Relaxed structures: Al0.625Ga0.375As/In0.4375Ga0.5625P on GaAs(001)

Each layer is strained to the substrate's lattice, and an alloy is one quasirandom cell.

A superlattice of the two layers (Al17As24Ga21In10P24), relaxed in r2SCAN:
96
Lattice="7.9917 0 0 0 7.9917 0 0 0 33.84" pbc="T T T"
Ga 4.01 4.009 0.738
Al 7.975 4.009 0.672
Al 4.012 7.976 0.739
Al 7.975 7.977 0.689
As 1.979 3.995 2.11
As 6.013 4.013 2.144
As 1.984 7.99 2.111
As 6.007 7.971 2.146
Al 1.991 1.999 3.534
Al 6 1.999 3.54
Al 1.991 5.99 3.536
Al 6.001 5.99 3.572
As 3.995 1.997 4.95
As 0.001 1.995 4.96
As 0.008 5.994 4.972
As 3.988 5.993 4.96
Al 0.006 0.001 6.383
Ga 3.995 0.001 6.385
Ga 0.003 3.993 6.384
Ga 3.993 3.993 6.381
As 1.995 0 7.804
As 5.999 -0.001 7.798
As 1.996 3.994 7.803
As 5.995 3.995 7.798
Al 1.993 1.998 9.213
Ga 5.997 1.998 9.22
Al 1.993 5.992 9.215
Ga 5.996 5.992 9.221
As 0.005 1.999 10.649
As 3.991 1.996 10.619
As 3.991 5.994 10.625
As 0.004 5.992 10.654
Al 3.999 0.003 12.036
Ga 3.997 3.992 12.035
Al 0.001 0.002 12.074
Al 0 3.992 12.077
As 2.023 0.003 13.476
As 5.972 0.01 13.467
As 2.022 3.992 13.485
As 5.971 3.986 13.476
Al 2.046 1.994 14.911
Al 5.948 1.994 14.909
Al 2.046 5.998 14.898
Al 5.954 5.998 14.869
As 0.001 1.996 16.22
As 7.981 5.995 16.184
As 3.997 1.988 16.413
As 4.018 6.004 16.374
Ga 4.012 4.014 17.817
In 7.97 4.013 17.832
In 7.971 7.974 17.837
Ga 4.012 7.972 17.857
P 2.107 4.085 19.196
P 2.089 7.903 19.234
P 5.899 0.004 19.307
P 5.878 3.995 19.269
In 2.046 2.016 20.647
Ga 5.933 2.018 20.622
Ga 2.053 5.976 20.601
Ga 5.941 5.978 20.602
P 7.989 5.908 21.852
P 7.871 2.097 21.972
P 4.001 5.993 21.988
P 4.11 1.996 22.111
Ga 7.947 4.041 23.326
Ga 4.026 4.032 23.351
Ga 4.036 7.953 23.359
In 7.954 7.96 23.351
P 2 4 24.597
P 2.11 0.003 24.692
P 5.975 4.108 24.719
P 5.882 7.887 24.812
In 2.068 2.027 26.188
In 5.938 2.025 26.191
In 2.057 5.971 26.185
Ga 5.938 5.975 26.186
P 7.884 5.989 27.493
P 0.008 2 27.616
P 4.109 5.969 27.709
P 4.004 2.015 27.834
Ga 4.038 4.03 29.116
In 7.953 4.036 29.076
In 7.954 7.949 29.066
Ga 4.039 7.951 29.084
P 2.089 4.113 30.446
P 2.095 7.87 30.432
P 5.906 3.999 30.573
P 5.9 7.987 30.559
In 2.028 1.993 31.828
Ga 5.95 1.995 31.882
Ga 2.039 5.994 31.864
Ga 5.958 5.995 31.887
P 7.9 1.99 33.238
P 0.006 6 33.169
P 3.994 5.993 33.247
P 4.075 1.995 33.314
